Relaxed point defects in HfN3Y2 (R-3m)

Each is one defect in a periodic cell, named by the atoms that it adds and removes. Nearby atoms may have rearranged, and its site needn't be the most stable one. Unless it was free, the lattice is the bulk crystal's, which may come from another functional.

O in place of one N atom (Hf49N146OY98), relaxed in r2SCAN:
294
Lattice="8.3572 2.895 0 1.6714 8.6851 0 1.6714 0.965 58.3035" pbc="T T T"
Hf 0 0 0
Hf 1.671 2.895 0
Hf 5.014 2.895 0
Hf 3.343 5.79 0
Hf 6.686 5.79 0
Hf 5.014 8.685 0
Hf 8.357 8.685 0
N 1.671 0.965 1.219
N 3.342 3.86 1.219
N 6.685 3.86 1.219
N 1.671 6.755 1.219
N 5.014 6.755 1.219
N 8.357 6.755 1.219
N 6.685 9.65 1.219
Y 3.342 1.93 2.751
Y 1.671 4.825 2.751
Y 5.014 4.825 2.751
Y 8.356 4.825 2.751
Y 3.342 7.72 2.751
Y 6.685 7.72 2.751
Y 8.356 10.615 2.751
N 1.67 2.895 4.152
N 5.013 2.895 4.152
N 3.342 5.79 4.152
N 6.685 5.79 4.152
N 5.013 8.685 4.152
N 8.356 8.685 4.152
N 10.028 11.58 4.152
Y 1.67 0.966 5.563
Y 3.341 3.861 5.563
Y 6.684 3.861 5.563
Y 1.67 6.756 5.563
Y 5.013 6.756 5.563
Y 8.356 6.756 5.563
Y 6.684 9.651 5.563
N 3.341 1.931 7.092
N 1.67 4.826 7.092
N 5.012 4.826 7.092
N 8.355 4.826 7.092
N 3.341 7.721 7.092
N 6.684 7.721 7.092
N 8.355 10.616 7.092
Hf 1.669 2.896 8.306
Hf 5.012 2.896 8.306
Hf 3.341 5.791 8.306
Hf 6.684 5.791 8.306
Hf 5.012 8.686 8.306
Hf 8.355 8.686 8.306
Hf 10.026 11.581 8.306
N 1.669 0.966 9.533
N 3.341 3.861 9.533
N 6.683 3.861 9.533
N 1.669 6.756 9.533
N 5.012 6.756 9.533
N 8.355 6.756 9.533
N 6.683 9.651 9.533
Y 3.34 1.931 11.058
Y 1.669 4.826 11.058
Y 5.012 4.826 11.058
Y 8.355 4.826 11.058
Y 3.34 7.721 11.058
Y 6.683 7.721 11.058
Y 8.355 10.616 11.058
N 1.669 2.896 12.464
N 5.012 2.896 12.464
N 3.34 5.791 12.464
N 6.683 5.791 12.464
N 5.012 8.686 12.464
N 8.355 8.686 12.464
N 10.026 11.581 12.464
Y 1.669 0.966 13.872
Y 3.34 3.861 13.872
Y 6.683 3.861 13.872
Y 1.669 6.756 13.872
Y 5.012 6.756 13.872
Y 8.355 6.756 13.872
Y 6.683 9.651 13.872
N 3.341 1.931 15.406
N 1.669 4.826 15.406
N 5.012 4.826 15.405
N 8.355 4.826 15.406
N 3.341 7.721 15.405
N 6.683 7.721 15.405
N 8.355 10.616 15.405
Hf 1.669 2.896 16.626
Hf 5.012 2.896 16.626
Hf 3.341 5.791 16.626
Hf 6.684 5.791 16.626
Hf 5.012 8.686 16.626
Hf 8.355 8.686 16.626
Hf 10.027 11.581 16.626
N 1.669 0.966 17.83
N 3.341 3.861 17.83
N 6.684 3.861 17.83
N 5.012 6.756 17.831
N 8.355 6.756 17.83
N 6.684 9.651 17.83
N 10.027 9.651 17.83
Y 3.341 1.931 19.404
Y 1.67 4.826 19.404
Y 5.013 4.826 19.403
Y 8.356 4.826 19.404
Y 3.341 7.721 19.403
Y 6.684 7.721 19.403
Y 8.356 10.616 19.403
N 1.67 2.896 20.757
N 5.013 2.896 20.756
N 3.341 5.791 20.756
N 6.685 5.791 20.756
N 5.013 8.686 20.756
N 8.356 8.686 20.756
N 10.027 11.581 20.756
Hf 1.669 0.966 22.095
Hf 3.342 3.861 22.095
Hf 6.684 3.861 22.095
Hf 5.013 6.756 22.095
Hf 8.356 6.757 22.095
Hf 6.685 9.651 22.095
Hf 10.028 9.652 22.095
N 1.67 2.896 23.422
N 5.012 2.895 23.419
N 3.341 5.79 23.421
N 6.685 5.791 23.421
N 5.013 8.686 23.421
N 8.358 8.685 23.419
N 10.027 11.582 23.419
Y 3.341 1.929 24.843
Y 1.672 4.825 24.843
Y 5.014 4.828 24.844
Y 8.356 4.828 24.843
Y 3.344 7.719 24.844
Y 6.683 7.72 24.844
Y 8.356 10.616 24.846
N 1.657 0.962 26.298
N 3.352 3.85 26.299
N 6.687 3.853 26.301
N 5.014 6.755 26.288
N 8.36 6.769 26.298
N 6.691 9.655 26.301
N 10.021 9.653 26.301
Y 1.671 2.895 27.715
Y 4.992 2.907 27.689
Y 3.341 5.796 27.714
Y 6.682 5.786 27.714
Y 5.02 8.684 27.714
Y 8.357 8.661 27.689
Y 10.05 11.593 27.689
N 3.364 1.935 29.151
N 5.029 4.809 29.152
N 8.351 4.805 29.151
N 3.322 7.716 29.152
N 6.692 7.74 29.152
N 10.014 7.736 29.151
O 8.357 10.615 29.152
Y 1.666 0.966 30.589
Y 3.345 3.854 30.589
Y 6.686 3.884 30.614
Y 5.015 6.755 30.589
Y 8.361 6.759 30.589
Y 6.665 9.637 30.614
Y 10.05 9.638 30.614
N 1.672 2.895 32.016
N 5.022 2.892 32.003
N 3.333 5.8 32.005
N 6.683 5.776 32.005
N 5.029 8.688 32.005
N 8.356 8.692 32.003
N 10.024 11.575 32.003
Y 3.342 1.931 33.459
Y 5.013 4.825 33.46
Y 8.36 4.825 33.459
Y 3.345 7.721 33.46
Y 6.687 7.717 33.46
Y 10.029 7.717 33.459
Y 8.358 10.614 33.458
N 1.673 0.964 34.883
N 3.344 3.86 34.883
N 6.685 3.86 34.884
N 5.015 6.754 34.882
N 8.358 6.754 34.883
N 6.687 9.648 34.884
N 10.031 9.65 34.884
Hf 1.673 2.894 36.209
Hf 5.015 2.893 36.209
Hf 3.343 5.789 36.208
Hf 6.687 5.788 36.208
Hf 5.016 8.685 36.208
Hf 8.359 8.684 36.209
Hf 10.03 11.58 36.209
N 1.673 0.964 37.547
N 3.345 3.859 37.547
N 6.687 3.859 37.548
N 5.016 6.754 37.547
N 8.358 6.754 37.547
N 6.687 9.649 37.548
N 10.03 9.649 37.548
Y 3.344 1.929 38.9
Y 5.016 4.824 38.9
Y 8.359 4.824 38.9
Y 3.345 7.719 38.9
Y 6.687 7.719 38.9
Y 10.03 7.719 38.9
Y 8.359 10.614 38.901
N 1.673 2.894 40.473
N 5.016 2.894 40.473
N 3.345 5.789 40.473
N 6.688 5.789 40.473
N 5.016 8.684 40.473
N 8.359 8.684 40.473
N 10.031 11.579 40.473
Hf 1.673 0.964 41.678
Hf 3.345 3.859 41.678
Hf 6.688 3.859 41.678
Hf 5.016 6.754 41.678
Hf 8.359 6.754 41.678
Hf 6.688 9.649 41.678
Hf 10.031 9.649 41.678
N 3.345 1.929 42.898
N 5.017 4.824 42.898
N 8.36 4.824 42.898
N 3.345 7.719 42.898
N 6.688 7.719 42.898
N 10.031 7.719 42.898
N 8.359 10.614 42.898
Y 5.017 2.894 44.431
Y 3.345 5.789 44.431
Y 6.688 5.789 44.431
Y 10.031 5.789 44.431
Y 5.017 8.684 44.431
Y 8.36 8.684 44.431
Y 10.031 11.579 44.431
N 1.674 0.964 45.84
N 3.345 3.859 45.84
N 6.688 3.859 45.84
N 5.017 6.754 45.84
N 8.36 6.754 45.84
N 6.688 9.649 45.84
N 10.031 9.649 45.84
Y 3.345 1.929 47.245
Y 5.017 4.824 47.245
Y 8.36 4.824 47.245
Y 3.345 7.719 47.245
Y 6.688 7.719 47.245
Y 10.031 7.719 47.245
Y 8.36 10.614 47.245
N 5.017 2.894 48.77
N 3.345 5.789 48.77
N 6.688 5.789 48.77
N 10.031 5.789 48.77
N 5.017 8.684 48.77
N 8.359 8.684 48.77
N 10.031 11.579 48.77
Hf 1.674 0.964 49.998
Hf 3.345 3.859 49.998
Hf 6.688 3.859 49.998
Hf 5.016 6.754 49.998
Hf 8.359 6.754 49.998
Hf 6.688 9.649 49.998
Hf 10.031 9.649 49.998
N 3.345 1.929 51.211
N 5.016 4.824 51.211
N 8.359 4.824 51.211
N 3.345 7.719 51.211
N 6.688 7.719 51.211
N 10.03 7.719 51.211
N 8.359 10.614 51.211
Y 5.016 2.894 52.74
Y 3.344 5.789 52.74
Y 6.687 5.789 52.74
Y 10.03 5.789 52.74
Y 5.016 8.685 52.74
Y 8.359 8.685 52.74
Y 10.03 11.58 52.74
N 1.673 0.965 54.151
N 3.344 3.86 54.151
N 6.687 3.86 54.151
N 5.015 6.755 54.151
N 8.358 6.755 54.151
N 6.687 9.65 54.151
N 10.03 9.65 54.151
Y 3.344 1.93 55.552
Y 5.015 4.825 55.552
Y 8.358 4.825 55.552
Y 3.344 7.72 55.552
Y 6.687 7.72 55.552
Y 10.029 7.72 55.552
Y 8.358 10.615 55.552
N 5.015 2.895 57.085
N 3.343 5.79 57.085
N 6.686 5.79 57.085
N 10.029 5.79 57.085
N 5.015 8.685 57.085
N 8.358 8.685 57.085
N 10.029 11.58 57.085
